Relaxed structures from a DFT study of gaseous Mo(NtBu)2(NH2); name: amidobis(tert-butylimido)molybdenum

They can include metastable forms and fragments. An ion may have rearranged or come apart. Learned potentials proposed many of the starting structures.

The neutral form of Mo(NtBu)2(NH2) (8 C, 20 H, 1 Mo and 3 N atoms, doublet), relaxed in ωB97X-D3(BJ):
32
pbc="F F F"
Mo 0.098 0.079 1.876
C -3.736 0.527 0.52
C -2.385 0.053 -0.035
C -1.895 1.008 -1.132
C -2.505 -1.376 -0.583
N -1.418 0.055 1.042
H -4.071 -0.14 1.33
H -3.645 1.546 0.928
H -4.504 0.532 -0.27
H -1.767 2.023 -0.726
H -0.926 0.671 -1.527
H -2.619 1.051 -1.962
H -1.533 -1.723 -0.962
H -2.829 -2.065 0.213
H -3.241 -1.419 -1.402
C 3.708 -0.884 0.198
C 2.339 -0.37 -0.27
C 1.692 -1.376 -1.231
C 2.484 1 -0.946
N 1.496 -0.206 0.895
H 4.165 -0.171 0.9
H 3.598 -1.852 0.712
H 4.387 -1.019 -0.66
H 0.713 -1.006 -1.568
H 1.539 -2.343 -0.727
H 2.328 -1.538 -2.116
H 3.129 0.926 -1.838
H 1.499 1.38 -1.255
H 2.93 1.726 -0.25
N 0.284 1.33 3.379
H -0.48 1.862 3.775
H 1.164 1.718 3.693

The cation of Mo(NtBu)2(NH2) (8 C, 20 H, 1 Mo and 3 N atoms, charge +1, singlet), relaxed in ωB97X-D3(BJ):
32
pbc="F F F"
Mo -0.101 -1.465 1.404
C 1.499 1.838 0.463
C 0.482 1.602 1.583
C -0.872 2.251 1.261
C 1.022 2.096 2.932
N 0.234 0.173 1.726
H 2.441 1.307 0.669
H 1.106 1.502 -0.506
H 1.723 2.912 0.386
H -1.282 1.863 0.317
H -0.74 3.339 1.163
H -1.598 2.065 2.067
H 1.975 1.603 3.179
H 1.2 3.18 2.882
H 0.301 1.899 3.74
C -0.934 -0.352 -2.048
C -0.045 -1.556 -1.715
C -0.578 -2.832 -2.378
C 1.418 -1.302 -2.102
N -0.101 -1.761 -0.273
H -1.968 -0.523 -1.713
H -0.946 -0.197 -3.137
H -0.555 0.563 -1.573
H 0.036 -3.703 -2.103
H -1.619 -3.025 -2.078
H -0.549 -2.722 -3.472
H 1.809 -0.404 -1.601
H 2.049 -2.163 -1.833
H 1.491 -1.152 -3.189
N -1.915 -1.717 1.953
H -2.388 -1.093 2.597
H -2.593 -2.229 1.401

The anion of Mo(NtBu)2(NH2) (8 C, 20 H, 1 Mo and 3 N atoms, charge -1, singlet), relaxed in ωB97X-D3(BJ):
32
pbc="F F F"
Mo 0.123 0.474 1.701
C -3.814 0.584 0.499
C -2.461 0.13 -0.078
C -2.137 0.951 -1.336
C -2.528 -1.364 -0.434
N -1.434 0.335 0.903
H -4.043 0.008 1.411
H -3.761 1.65 0.777
H -4.638 0.446 -0.225
H -2.054 2.018 -1.072
H -1.164 0.635 -1.744
H -2.912 0.83 -2.115
H -1.556 -1.693 -0.834
H -2.731 -1.955 0.473
H -3.316 -1.57 -1.182
C 3.723 -0.877 0.261
C 2.435 -0.26 -0.314
C 1.734 -1.285 -1.222
C 2.779 1 -1.125
N 1.564 0.106 0.767
H 4.225 -0.149 0.919
H 3.471 -1.762 0.867
H 4.425 -1.179 -0.538
H 0.814 -0.843 -1.635
H 1.443 -2.165 -0.628
H 2.385 -1.607 -2.055
H 3.453 0.768 -1.971
H 1.853 1.452 -1.513
H 3.265 1.744 -0.474
N 0.259 1.072 3.605
H -0.523 1.315 4.196
H 1.121 1.19 4.117
